Relaxed structures: amorphous La57Zr29Hf14 oxide

A learned potential made each cell by melting and quenching, and DFT then relaxed it at 0 K.

A cell of the glass, with its volume free (Hf5La22O65Zr11), relaxed in r2SCAN+rVV10:
103
Lattice="11.6379 0 0 0 11.6379 0 0 0 11.6379" pbc="T T T"
O 4.123 7.037 0.137
O 9.593 0.466 0.309
Zr 8.963 8.051 0.333
Zr 3.89 8.99 0.298
O 7.614 3.785 0.352
O 7.368 6.617 0.608
La 0.699 10.287 0.58
La 7.139 11.03 0.868
O 1.123 7.445 1.065
La 2.621 5.423 1.4
O 10.137 6.629 1.498
O 0.785 1.05 1.598
O 4.956 4.621 1.557
Zr 5.609 6.673 1.643
O 9.767 2.84 1.685
O 2.886 10.014 1.763
O 5.501 0.922 1.884
O 5.246 8.76 1.935
O 8.317 9.1 1.96
Zr 10.41 0.942 2.251
La 8.473 4.87 2.387
La 3.319 0.796 2.534
O 11.005 10.594 2.678
O 2.828 3.375 2.81
Zr 0.071 7.317 2.785
O 8.519 0.144 2.879
O 3.76 6.79 2.931
O 0.85 5.579 3.271
O 6.47 6.004 3.296
Hf 3.71 8.881 3.386
Zr 9.231 9.878 3.576
Zr 4.944 3.95 3.679
O 6.859 3.234 3.813
O 1.704 8.385 3.766
O 10.778 1.77 4.076
O 10.426 8.286 4.073
La 6.497 0.812 4.22
La 0.833 3.456 4.232
O 4.117 10.701 4.234
O 4.432 2.063 4.452
O 8.876 5.476 4.507
O 7.51 9.8 4.69
O 4.75 8.162 5.021
La 7.074 7.227 5.191
O 4.691 4.984 5.316
La 2.64 6.531 5.353
La 0.513 9.651 5.486
O 9.849 10.635 5.582
O 8.225 0.993 5.939
Zr 10.282 1.036 5.904
La 8.101 3.834 5.874
O 1.672 4.431 5.958
O 0.671 0.497 6.159
O 2.698 9.356 6.311
Hf 4.669 9.826 6.274
O 5.758 11.536 6.33
O 10.261 3.039 6.479
O 0.603 7.494 6.496
Hf 7.907 10.544 6.623
La 4.011 1.803 6.888
O 6.467 8.982 6.873
O 7.459 5.765 7.004
O 6.231 2.754 7.099
O 3.216 6.482 7.644
La 5.185 5.102 7.818
La 10.4 7.239 7.802
O 8.91 9.184 7.842
O 10.333 0.853 8.053
O 0.216 9.971 8.058
Hf 0.733 0.292 8.222
O 3.514 3.532 8.156
O 2.713 0.245 8.299
La 1.665 4.801 8.312
O 4.419 9.807 8.403
O 10.726 4.975 8.478
La 2.187 8.524 8.451
O 7.65 11.438 8.489
Zr 10.487 3.007 8.55
Zr 6.906 1.704 8.72
O 0.799 2.417 8.721
O 5.066 1.119 9.177
O 8.563 2.859 9.248
La 6.486 8.831 9.187
O 0.649 7.015 9.307
O 6.054 6.66 9.404
La 9.751 10.616 9.646
O 6.02 3.653 9.673
Hf 3.86 11.357 9.863
La 7.675 5.278 10.074
O 9.355 6.928 10.194
O 0.356 0.078 10.276
O 2.568 9.764 10.6
O 10.656 3.269 10.71
O 7.98 9.512 10.896
O 7.183 1.283 10.962
La 11.405 5.972 11.045
O 5.221 10.201 11.031
O 1.683 4.507 11.055
La 1.181 2.189 11.159
O 3.328 1.022 11.419
O 10.621 9.083 11.388
Zr 8.956 2.383 11.46
La 5.361 2.68 11.581

A cell of the glass, with its volume free (Hf5La20O62Zr11), relaxed in r2SCAN+rVV10:
98
Lattice="11.3524 0 0 0 11.3524 0 0 0 11.3524" pbc="T T T"
O 4.974 0.881 0.217
La 9.684 9.195 0.187
O 9.299 3.681 0.42
La 2.681 3.994 0.624
O 4.303 8.342 0.812
La 7.111 4.482 0.895
O 2.611 11.137 1.01
O 0.435 4.373 1.147
O 2.777 6.222 1.098
O 6.715 6.903 1.124
O 9.563 1.305 1.331
La 7.099 0.62 1.416
O 9.753 6.945 1.369
Hf 6.33 8.783 1.698
O 11.293 9.714 1.721
Hf 10.473 3.057 1.896
La 0.542 6.668 2.139
O 8.165 9.663 2.129
O 5.322 10.522 2.208
O 6.257 2.609 2.35
Zr 1.812 10.011 2.546
La 3.971 1.382 2.812
O 3.298 3.914 2.886
La 4.397 6.402 2.879
O 2.331 8.181 2.977
O 11.31 1.812 3.333
O 9.482 4.066 3.297
O 6.753 5.088 3.428
La 9.975 10.98 3.422
La 8.384 6.687 3.475
O 6.039 8.064 3.604
O 3.111 10.849 3.923
O 8.655 1.485 4.294
Zr 6.518 3.198 4.271
O 0.632 10.191 4.277
O 5.545 1.199 4.418
O 0.111 6.84 4.376
Zr 10.324 2.9 4.83
Hf 2.701 4.059 4.845
O 3.166 6.138 4.769
O 0.64 4.053 4.873
La 5.239 10.066 4.915
O 2.874 2.076 5.072
O 4.894 3.883 5.264
La 1.736 8.164 5.318
O 8.981 10.203 5.612
O 8.869 6.967 5.731
La 1.595 0.359 5.913
O 7.235 2.606 6.142
Hf 8.34 0.77 6.23
O 10.609 1.335 6.172
O 4.197 8.449 6.371
O 9.781 3.865 6.589
La 11.188 5.717 6.581
O 6.636 11.182 6.622
La 4.865 1.755 6.692
O 3.77 10.999 6.686
O 2.39 4.64 6.825
Zr 9.18 8.543 6.839
O 11.179 8.546 6.766
La 4.264 6.148 7.157
O 6.407 5.989 7.827
O 1.412 1.87 7.912
O 2.141 7.565 7.901
O 1.63 10.192 7.916
Zr 10.706 2.44 8.04
La 7.421 3.998 8.101
Hf 3.507 9.408 8.078
O 8.914 1.098 8.163
O 4.393 3.584 8.369
O 7.963 8.875 8.422
Zr 2.344 3.677 8.62
O 0.313 4.28 8.561
O 10.246 7.089 8.577
O 6.172 1.797 8.651
Zr 0.511 8.438 8.811
La 6.97 10.935 9.065
O 9.319 3.42 9.227
O 4.431 7.645 9.203
O 4.54 10.688 9.317
La 6.7 7.305 9.737
La 1.464 0.233 9.95
O 2.649 5.281 9.886
O 11.062 9.947 9.869
O 11.072 1.687 10.013
O 2.895 2.34 10.249
Zr 5.069 2.426 10.21
O 7.926 5.488 10.172
O 2.597 9.277 10.194
La 10.31 5.383 10.347
Zr 9.128 1.842 10.626
Zr 2.882 7.213 10.643
O 0.787 7.306 10.656
O 8.5 11.257 10.812
O 7.129 2.375 10.953
O 6.381 9.626 11.13
O 5.009 4.112 11.307
Zr 4.273 10.229 11.336

A cell of the glass, with its volume free (Hf5La22O65Zr11), relaxed in r2SCAN+rVV10:
103
Lattice="11.5697 0 0 0 11.5697 0 0 0 11.5697" pbc="T T T"
O 5.063 7.885 0.071
O 10.823 9.542 0.05
Zr 1.764 3.446 0.158
La 1.634 10.993 0.279
O 6.07 1.57 0.584
O 7.884 8.633 0.726
O 2.645 1.823 0.794
Zr 6.653 3.491 0.977
La 6.819 10.745 0.958
O 4.398 10.618 1.082
O 2.243 8.496 1.236
O 2.828 4.917 1.284
O 11.487 0.562 1.47
O 5.529 5.189 1.498
O 8.58 3.362 1.615
O 0.172 3.788 1.594
O 8.7 0.355 1.685
O 10.122 6.374 1.853
La 1.093 6.572 1.963
La 6.987 6.957 2.237
Zr 3.469 9.396 2.421
La 4.317 1.088 2.495
La 10.315 10.378 2.56
O 2.326 11.1 2.591
Hf 10.127 4.269 2.696
O 5.776 3.035 2.764
O 5.08 8.175 2.917
Zr 4.118 4.636 2.981
La 0.978 1.484 3.307
O 6.363 11.143 3.432
La 7.89 1.6 3.525
O 11.434 8.348 3.451
O 2.979 3.056 3.55
O 2.93 6.173 3.708
O 8.451 8.578 3.689
O 8.538 5.477 3.762
O 10.212 2.613 3.865
O 11.317 5.446 3.962
O 5.538 5.785 4.018
Zr 9.947 7.108 3.968
O 11.523 11.301 4.435
O 3.044 8.976 4.543
O 3.61 0.712 4.652
Hf 4.33 7.357 4.657
O 8.883 11.375 4.658
Zr 7.434 10.025 4.876
O 5.219 3.012 5.354
O 5.783 8.716 5.437
La 6.952 4.711 5.496
Hf 3.227 2.475 5.598
La 0.758 9.39 5.804
O 1.246 1.946 5.879
O 7.895 2.476 5.909
O 10.411 7.282 5.941
La 4.263 10.603 6.05
La 10.379 1.33 6.061
O 2.783 4.384 6.217
La 0.66 5.25 6.155
O 6.531 11.516 6.303
O 4.822 6.589 6.512
O 8.062 9.028 6.691
Zr 6.14 1.954 6.903
O 1.4 7.393 7.049
O 7.729 6.283 7.093
O 2.299 10.485 7.104
O 10.798 3.44 7.325
Zr 6.238 7.806 7.347
O 3.955 1.629 7.366
Zr 9.326 7.505 7.638
O 11.099 11.1 7.588
O 5.968 3.924 7.729
La 3.786 5.114 8.046
O 5.263 9.426 8.026
La 1.645 0.735 8.24
O 1.015 5.248 8.539
La 7.438 10.761 8.545
O 6.514 1.323 8.799
O 10.773 8.32 8.835
O 9.752 5.897 8.949
Hf 10.913 4.184 9.117
Zr 1.166 7.321 9.132
O 8.036 8.307 9.092
O 5.829 6.732 9.173
La 7.54 4.785 9.263
O 3.122 7.062 9.466
Zr 10.887 10.264 9.632
O 1.434 9.334 9.787
O 3.193 0.081 9.943
La 3.879 9.375 9.944
O 9.243 3.357 10.019
O 9.169 11.293 10.01
O 0.281 0.357 10.192
La 4.686 1.846 10.15
O 3.143 3.776 10.204
O 0.35 2.99 10.39
O 6.273 10 10.402
O 5.882 3.919 10.731
Hf 6.794 7.963 10.662
O 0.503 6.48 11.031
La 4.301 5.791 11.171
O 7.612 6.187 11.347
La 9.93 7.319 11.271
La 9.991 1.548 11.406

A cell of the glass, with its volume free (Hf6La20O62Zr10), relaxed in r2SCAN+rVV10:
98
Lattice="11.3353 0 0 0 11.3353 0 0 0 11.3353" pbc="T T T"
Zr 11.057 2.943 0.023
La 11.235 7.738 0.03
La 5.049 9.95 0.106
O 5.9 7.692 0.228
O 7.583 9.655 0.235
O 3.473 0.377 0.684
O 4.205 3.386 0.689
O 0.505 1.102 0.844
La 8.191 5.166 0.831
O 1.162 4.061 1.103
O 10.153 9.575 1.064
O 9.824 3.622 1.376
O 1.776 6.754 1.441
O 1.438 9.507 1.403
O 5.858 5.493 1.684
O 6.829 2.844 1.823
La 2.453 2.157 2.119
O 10.558 6.284 2.08
Hf 8.426 9.501 2.085
O 7.968 7.349 2.224
Hf 5.906 7.422 2.236
O 4.194 8.534 2.209
O 8.613 0.144 2.382
Zr 5.117 3.822 2.604
Hf 2.358 8.241 2.696
Hf 0.946 5.329 2.833
O 6.519 9.448 2.909
La 0.006 10.788 2.924
La 6.219 0.54 3.011
O 3.085 4.446 3.048
O 4.511 1.969 3.201
La 9.065 2.566 3.317
Zr 9.412 6.944 3.665
O 9.671 8.971 3.72
O 1.721 1.019 4.043
O 0.328 3.691 3.962
O 2.1 6.693 4.046
O 8.485 4.993 4.063
O 5.759 6.854 4.182
O 1.627 9.448 4.181
O 10.491 1.005 4.421
O 5.617 4.112 4.601
O 11.033 6.267 4.635
O 7.493 1.553 4.67
O 5.309 11.173 5.038
La 6.035 8.923 5.32
Zr 0.65 2.203 5.404
Zr 6.825 5.534 5.373
La 3.285 5.036 5.501
O 8.309 7.153 5.646
La 3.043 10.939 5.686
O 3.289 2.706 6.015
La 0.866 7.958 5.95
La 9.043 0.179 6.148
La 5.703 2.179 6.127
La 10.023 4.839 6.116
O 10.018 2.559 6.322
O 4.082 8.835 6.276
O 5.279 5.835 6.726
O 1.216 0.84 6.833
O 10.416 9.468 6.84
O 0.948 3.966 6.857
O 7.577 4.371 6.944
O 7.52 9.731 6.94
O 2.166 6.415 7.189
O 1.809 9.525 7.438
Hf 8.971 8.112 7.456
O 7.364 1.176 7.591
O 10.536 6.66 7.607
O 4.533 0.432 7.698
Zr 0.427 10.778 8.215
O 9.989 0.482 8.35
La 2.826 2.288 8.259
Zr 6.222 10.933 8.302
O 7.463 6.898 8.405
O 5.187 3.306 8.523
Hf 6.106 5.156 8.504
La 3.566 8.035 8.456
La 8.975 2.77 8.575
Zr 0.955 5.321 8.554
O 8.807 9.111 9.206
O 5.742 9.158 9.217
O 1.567 0.721 9.49
O 2.284 4.148 9.495
O 4.714 6.106 9.539
O 10.826 4.068 9.608
O 1.508 6.725 9.897
O 7.298 4.296 10.037
O 0.187 9.892 10.06
O 6.37 0.347 10.175
Zr 7.4 7.971 10.173
O 3.106 9.5 10.336
La 9.338 10.995 10.632
O 9.344 1.977 10.669
La 5.934 2.529 10.775
O 8.949 6.91 10.951
Zr 1.842 10.857 11.118
La 3.168 5.415 11.254

A cell of the glass, with its volume free (Hf5La22O65Zr11), relaxed in r2SCAN+rVV10:
103
Lattice="11.5591 0 0 0 11.5591 0 0 0 11.5591" pbc="T T T"
O 10.426 7.667 0.227
La 3.577 8.349 0.207
O 4.932 10.249 0.243
La 7.84 4.696 0.254
O 1.728 6.189 0.346
O 5.309 1.823 0.447
O 2.504 0.93 0.904
Hf 7.218 1.153 0.863
Zr 11.219 5.739 0.943
O 3.178 3.694 0.962
O 5.652 5.245 0.964
Zr 9.257 9.226 0.957
O 8.849 11.33 1.09
O 0.271 3.738 1.211
La 0.783 10.776 1.592
Hf 5.063 3.482 1.726
Hf 1.703 2.467 1.932
O 9.457 5.099 1.898
O 7.128 2.991 2.021
O 7.776 8.693 2.176
O 0.042 1.257 2.254
La 2.816 5.797 2.412
La 9.852 2.795 2.462
O 4.376 7.749 2.451
O 10.531 9.491 2.548
La 4.353 11.497 2.462
O 6.648 0.305 2.628
O 0.398 6.148 2.852
La 6.514 6.871 3.005
O 2.17 9.304 2.972
O 4.481 2.176 3.239
O 2.147 1.009 3.538
O 2.176 3.735 3.483
O 5.045 4.752 3.559
La 8.327 10.706 3.76
O 9.787 0.852 4.116
La 0.21 8.144 4.061
Zr 3.633 8.637 4.343
La 6.476 2.85 4.546
O 4.456 10.517 4.525
Zr 0.335 0.677 4.617
O 11.386 2.688 4.589
O 2.558 6.818 4.569
O 8.74 3.633 4.661
Zr 3.061 2.391 4.909
O 5.423 7.747 4.928
La 0.573 4.764 5.016
O 7.974 7.209 5.022
O 0.058 10.272 5.041
O 7.596 0.929 5.464
Zr 9.513 2.173 5.888
O 11.132 6.758 5.916
O 4.723 2.152 6.03
La 4.247 5.564 6.033
O 2.026 1.021 6.061
O 2.392 3.871 6.145
O 8.351 9.9 6.071
La 8.769 5.52 6.338
O 6.454 4.533 6.396
Zr 6.87 8.287 6.393
O 3.189 8.984 6.405
O 10.905 0.822 6.557
La 4.004 11.22 6.82
O 10.514 3.702 6.907
La 10.551 10.095 7.125
Zr 7.469 0.066 7.284
O 6.115 9.943 7.299
O 5.329 7.166 7.454
O 8.252 2.136 7.613
O 2.737 6.386 7.595
La 0.982 1.976 8.051
La 0.524 6.405 8.137
O 7.722 7.464 8.107
La 5.909 2.994 8.196
Zr 3.604 8.142 8.236
O 5.782 0.667 8.27
O 9.803 5.951 8.397
O 0.941 10.899 8.504
O 8.914 11.082 8.597
O 10.859 8.442 8.927
O 4.745 4.885 9.031
O 3.877 10.103 8.966
O 0.772 4.221 9.129
Hf 6.244 6.266 9.146
La 9.772 3.611 9.234
O 3.032 2.236 9.265
O 7.397 4.493 9.358
O 1.992 7.991 9.538
O 10.704 1.495 9.625
Zr 9.312 7.264 9.924
Zr 0.747 9.599 9.908
La 6.414 9.796 9.897
O 4.93 7.68 9.965
La 2.764 4.46 10.217
Hf 9.409 0.264 10.503
La 3.716 0.431 10.543
O 7.284 0.28 10.602
O 8.557 9.237 10.583
O 7.465 6.804 10.715
O 9.967 5.395 10.837
O 10.898 10.518 11.175
O 2.088 10.047 11.374
O 8.804 2.244 11.553

A cell of the glass, with its volume free (Hf5La22O65Zr11), relaxed in r2SCAN+rVV10:
103
Lattice="11.4943 0 0 0 11.4943 0 0 0 11.4943" pbc="T T T"
La 11.195 3.482 0.394
La 4.87 11.254 0.351
Zr 7.457 8.204 0.511
O 6.232 3.874 0.686
La 11.051 7.537 0.683
O 3.357 6.483 0.965
O 1.746 8.543 1.081
O 2.612 11.422 1.302
La 7.633 1.958 1.516
O 6.305 6.765 1.527
O 7.591 9.974 1.619
O 0.047 10.562 1.584
O 8.551 4.381 1.829
O 1.759 2.949 1.874
O 11.277 5.491 1.917
Hf 0.872 1.052 1.958
O 9.011 7.347 2.024
O 4.544 9.311 2.047
O 5.441 0.74 2.322
O 10.531 1.876 2.329
Zr 4.585 7.409 2.519
Zr 6.476 4.857 2.55
O 4.469 5.061 2.889
La 1.964 5.412 2.979
La 9.594 9.883 2.962
La 3.825 2.282 3.065
Zr 9.558 5.632 3.143
La 1.98 9.57 3.16
O 6.285 3.026 3.39
O 11.331 8.318 3.533
O 8.15 1.091 3.656
La 5.99 10.373 3.724
O 1.751 0.476 3.771
O 2.936 7.45 3.759
O 7.577 5.511 4.109
Hf 9.98 1.909 4.306
O 5.581 7.938 4.255
O 10.225 3.985 4.415
O 8.005 9.639 4.633
O 10.481 11.409 4.611
O 2.431 3.793 4.665
O 0.813 5.97 5.014
O 9.654 6.557 4.998
O 4.606 1.745 5.132
Zr 6.789 1.933 5.097
O 4.09 10.26 5.244
O 0.219 2.135 5.465
La 7.545 7.58 5.495
Hf 11.266 7.696 5.511
Zr 0.828 0.179 5.659
O 1.095 9.437 5.682
Zr 0.677 4.102 5.798
O 6.46 0.183 6.048
O 8.784 2.069 5.981
La 3.78 8.038 6.018
O 6.474 3.412 6.395
La 4.137 3.979 6.371
La 8.593 4.49 6.42
O 9.784 8.642 6.526
Zr 4.348 0.282 6.625
La 8.873 10.879 6.698
O 4.884 6.112 6.919
O 2.342 0.391 6.969
O 11.084 0.19 7.305
O 1.923 4.341 7.432
O 10.78 4.286 7.37
O 7.831 6.404 7.6
O 0.205 7.028 7.668
O 5.96 8.474 7.67
O 4.226 2.174 7.761
O 3.157 8.963 8.026
La 0.813 9.623 8.158
O 8.204 0.737 8.615
La 10.087 2.188 8.606
Zr 5.997 6.478 8.585
O 5.004 11.288 8.559
O 8.305 3.603 8.669
Hf 0.58 5.298 8.814
O 9.596 9.912 8.837
La 9.466 7.67 8.858
La 6.274 2.076 8.981
Zr 4.852 9.363 9.117
La 2.301 1.795 9.178
O 5.787 4.617 9.435
O 1.57 11.188 9.576
O 0.509 3.38 9.676
O 4.578 7.282 9.897
O 2.032 5.878 10.106
O 10.528 5.779 10.23
O 7.467 6.896 10.264
O 0.798 8.637 10.326
La 8.541 10.977 10.528
O 3.967 2.287 10.684
La 8.077 4.671 10.686
O 6.413 9.525 10.659
O 3.404 9.635 10.746
Zr 2.737 7.643 10.898
O 9.305 2.5 11.04
O 6.75 0.971 11.092
La 4.223 4.511 11.148
O 9.272 8.696 11.218
Hf 1.44 10.46 11.412
O 0.612 1.101 11.471
